Relaxed structures from a DFT study of gaseous SiHCl; name: chlorosilylene

They can include metastable forms and fragments. An ion may have rearranged or come apart. Learned potentials proposed many of the starting structures.

The cation of SiHCl (1 Cl, 1 H and 1 Si atoms, charge +1, doublet), relaxed in ωB97X-D3(BJ):
3
pbc="F F F"
Si 0.149 0.532 0.272
H -1.253 0.15 0.644
Cl 1.105 -0.683 -0.915

The anion of SiHCl (1 Cl, 1 H and 1 Si atoms, charge -1, doublet), relaxed in ωB97X-D3(BJ):
3
pbc="F F F"
Si 0.027 0.774 0.421
H -1.213 -0.142 0.459
Cl 1.187 -0.632 -0.88
